Relaxed crystal structures

Rb2Ca2SbAs (P4mm), relaxed in r2SCAN+rVV10:
{"group": "P4mm", "cell": {"a": 5.229, "c": 8.187}, "sites": [["Ca", "2c", 0.5, 0, 0], ["Sb", "1a", 0, 0, 0.2097], ["As", "1b", 0.5, 0.5, 0.8269], ["Rb", "1a", 0, 0, 0.6469], ["Rb", "1b", 0.5, 0.5, 0.3851]]}

Rb2NaYSb2 (P-4m2), relaxed in r2SCAN+rVV10:
{"group": "P-4m2", "cell": {"a": 5.16, "c": 8.481}, "sites": [["Y", "1a", 0, 0, 0], ["Na", "1b", 0.5, 0.5, 0], ["Sb", "2g", 0, 0.5, 0.1964], ["Rb", "2g", 0, 0.5, 0.6382]]}
